Relaxed structures: In0.375Al0.625Sb/In0.75Al0.25Sb on In0.375Al0.625Sb(001)

Each layer is strained to the substrate's lattice, and an alloy is one quasirandom cell.

Bulk In0.375Al0.625Sb, strained in its (001) plane (In0.375Al0.625Sb), relaxed in r2SCAN+rVV10:
{"group": "Pm", "cell": {"a": 8.91, "b": 8.91, "c": 12.585, "beta": 90.0}, "sites": [["Al", "1a", 0.5029, 0, 0.0589], ["Al", "1b", 0.5029, 0.5, 0.059], ["Al", "1b", 0.5038, 0.5, 0.5661], ["Al", "1b", 0.9972, 0.5, 0.0593], ["Al", "2c", 0.2533, 0.2531, 0.8163], ["Al", "2c", 0.7466, 0.2532, 0.309], ["Al", "2c", 0.7471, 0.2531, 0.8157], ["In", "1a", 0.5042, 0, 0.5661], ["In", "1a", 0.9951, 0, 0.5659], ["In", "1a", 0.9973, 0, 0.0591], ["In", "1b", 0.9956, 0.5, 0.5659], ["In", "2c", 0.2535, 0.2537, 0.3086], ["Sb", "1a", 0.2496, 0, 0.4376], ["Sb", "1a", 0.2604, 0, 0.9334], ["Sb", "1a", 0.7394, 0, 0.93], ["Sb", "1a", 0.7495, 0, 0.4253], ["Sb", "1b", 0.2502, 0.5, 0.9408], ["Sb", "1b", 0.2602, 0.5, 0.4456], ["Sb", "1b", 0.7391, 0.5, 0.4331], ["Sb", "1b", 0.75, 0.5, 0.9375], ["Sb", "2c", 0.5014, 0.2604, 0.6936], ["Sb", "2c", 0.5096, 0.2501, 0.1781], ["Sb", "2c", 0.9906, 0.2606, 0.1858], ["Sb", "2c", 0.9991, 0.25, 0.7012]]}

A superlattice of the two layers (20 Al, 28 In and 48 Sb atoms), relaxed in r2SCAN:
96
Lattice="8.9095 0 0 0 8.9095 0 0 0 38.5922" pbc="T T T"
Al 0.004 4.492 0.765
Al 4.451 4.489 0.77
In 0.004 8.877 0.769
Al 4.451 8.875 0.771
Sb 2.228 4.548 2.266
Sb 6.682 4.55 2.259
Sb 2.323 8.82 2.365
Sb 6.587 8.819 2.357
In 2.26 2.26 3.9
In 6.65 2.26 3.894
Al 2.256 6.651 3.913
Al 6.654 6.652 3.91
Sb -0.001 6.677 5.369
Sb 8.908 2.225 5.52
Sb 4.456 6.582 5.467
Sb 4.457 2.319 5.619
In 0 4.492 7.138
Al 4.456 4.487 7.136
In 0 8.865 7.133
In 4.456 8.869 7.128
Sb 2.322 4.467 8.736
Sb 6.589 4.467 8.737
Sb 2.229 8.903 8.83
Sb 6.681 8.902 8.831
Al 2.256 2.256 10.274
Al 6.654 2.256 10.274
Al 2.256 6.658 10.268
Al 6.654 6.658 10.269
Sb 0 2.319 11.742
Sb 0 6.59 11.7
Sb 4.455 2.228 11.838
Sb 4.455 6.683 11.798
Al 0 4.48 13.312
Al 4.456 4.479 13.32
In 0 8.887 13.323
Al 4.456 8.885 13.327
Sb 2.226 4.542 14.808
Sb 6.684 4.541 14.81
Sb 2.322 8.825 14.914
Sb 6.589 8.826 14.916
In 2.257 2.262 16.451
In 6.653 2.262 16.456
Al 2.253 6.647 16.456
Al 6.658 6.647 16.458
Sb 0.002 6.674 17.92
Sb 4.454 6.575 18.001
Sb 0.004 2.228 18.089
Sb 4.452 2.33 18.173
In 0.003 4.5 19.71
Al 4.452 4.5 19.696
In 0.003 8.857 19.697
In 4.452 8.863 19.654
Sb 2.328 4.49 21.3
Sb 6.582 4.482 21.285
Sb 2.249 8.874 21.366
Sb 6.66 8.882 21.352
In 2.287 2.244 22.984
In 6.624 2.244 22.978
In 6.625 6.663 23.036
In 2.289 6.663 23.07
Sb 8.907 2.236 24.583
Sb 8.894 6.674 24.65
Sb 4.459 2.228 24.77
Sb 4.478 6.682 24.839
Al 4.474 0.022 26.3
In 8.886 0.023 26.298
Al 4.474 4.433 26.298
In 8.885 4.432 26.298
Sb 2.313 4.45 27.835
Sb 2.32 0.004 27.853
Sb 6.583 0.09 27.935
Sb 6.591 4.366 27.918
In 2.27 2.237 29.534
Al 6.633 2.239 29.526
In 2.278 6.672 29.528
In 6.636 6.674 29.523
Sb 8.82 2.228 31.052
Sb 0.001 6.687 31.145
Sb 4.543 2.306 31.185
Sb 4.459 6.604 31.279
In 4.47 0.029 32.828
In 8.893 0.033 32.797
Al 4.471 4.426 32.8
In 8.895 4.427 32.792
Sb 2.321 4.418 34.365
Sb 6.59 4.435 34.401
Sb 2.219 0.032 34.479
Sb 6.69 0.018 34.516
In 2.26 6.645 36.072
In 6.651 6.645 36.11
In 2.26 2.262 36.161
In 6.65 2.263 36.173
Sb 0.011 6.583 37.732
Sb 0.004 2.327 37.823
Sb 4.444 6.68 37.828
Sb 4.452 2.229 37.921
